Relaxed surfaces of CaPd3O7 (R-3)

Miller indices refer to the conventional cell with roughly a = 8.2 Å, c = 14.4 Å. A slab's termination, or an adsorbate's site, needn't be the most stable one. Unless it was free, the lattice is the bulk crystal's, which may come from another functional.

A (0001) slab (8 Ca, 56 O and 24 Pd atoms), relaxed in r2SCAN+rVV10:
88
Lattice="7.9578 0 0 0 13.7832 0 0 0 24.7454" pbc="T T F"
Ca 7.944 13.765 7.735
O 5.341 5.252 8.473
O 1.861 6.484 8.472
O 4.671 8.949 8.498
O 0.632 1.766 8.711
O 2.853 3.589 8.714
O 7.951 4.53 8.691
O 7.323 7.595 8.661
O 1.684 9.53 8.705
O 1.247 12.361 8.733
O 6.078 13.457 8.734
O 3.376 0.666 8.807
O 5.688 2.53 8.765
Ca 3.966 6.909 8.769
O 6.868 10.583 8.754
O 3.962 11.559 8.76
Pd 6.796 5.882 9.616
Pd 7.393 2.914 9.744
Pd 4.549 3.917 9.702
Pd 1.679 4.93 9.651
Pd 1.097 7.877 9.667
Pd 6.245 8.902 9.697
Pd 3.415 9.876 9.676
Pd 5.11 0.991 9.841
Pd 2.27 1.964 9.81
Pd 0.562 10.841 9.803
Pd 5.692 11.851 9.769
Pd 2.816 12.819 9.804
O 5.617 7.213 10.543
O 3.424 5.315 10.559
O 2.858 8.161 10.558
O 6.272 4.296 10.733
O 0.536 6.218 10.71
O 3.959 2.336 10.818
O 1.113 3.314 10.799
O 0 9.164 10.762
O 5.078 10.193 10.77
O 2.29 11.151 10.836
O 7.338 12.013 10.849
O 1.832 0.371 10.876
O 6.732 1.426 10.858
O 4.544 13.099 10.861
Ca 3.967 6.904 12.132
Ca 7.948 13.778 12.111
Ca 7.942 4.593 12.531
Ca 3.97 11.488 12.579
O 1.661 0.323 13.936
O 6.823 1.272 13.928
O 3.965 2.286 13.886
O 3.41 5.276 13.87
O 5.641 7.227 13.877
O 2.846 8.189 13.884
O 7.948 9.2 13.886
O 7.4 12.172 13.94
O 0.524 6.19 14.048
O 1.088 3.327 14.072
O 6.297 4.26 14.058
O 5.08 10.231 14.093
O 2.325 11.165 14.108
O 4.507 13.068 14.117
Pd 2.859 3.62 14.939
Pd 7.35 7.571 14.937
Pd 3.374 0.679 14.976
Pd 0.531 1.646 15.012
Pd 5.663 2.591 14.954
Pd 5.117 5.596 14.97
Pd 2.266 6.542 14.971
Pd 4.513 8.538 14.99
Pd 1.688 9.485 14.96
Pd 6.845 10.513 14.973
Pd 1.144 12.491 15.031
Pd 6.251 13.43 15.03
O 4.582 3.918 15.945
Ca 7.944 4.596 15.893
O 3.963 6.886 15.933
O 1.071 7.837 15.948
Ca 3.969 11.484 15.947
O 7.95 0.006 15.988
O 5.053 0.966 15.981
O 2.264 2.042 15.967
O 6.24 8.907 15.961
O 0.611 10.788 15.984
O 2.094 4.992 16.133
O 6.546 6.223 16.132
O 7.224 2.582 16.161
O 3.255 9.454 16.159
O 6.081 11.869 16.187
O 2.581 13.122 16.188
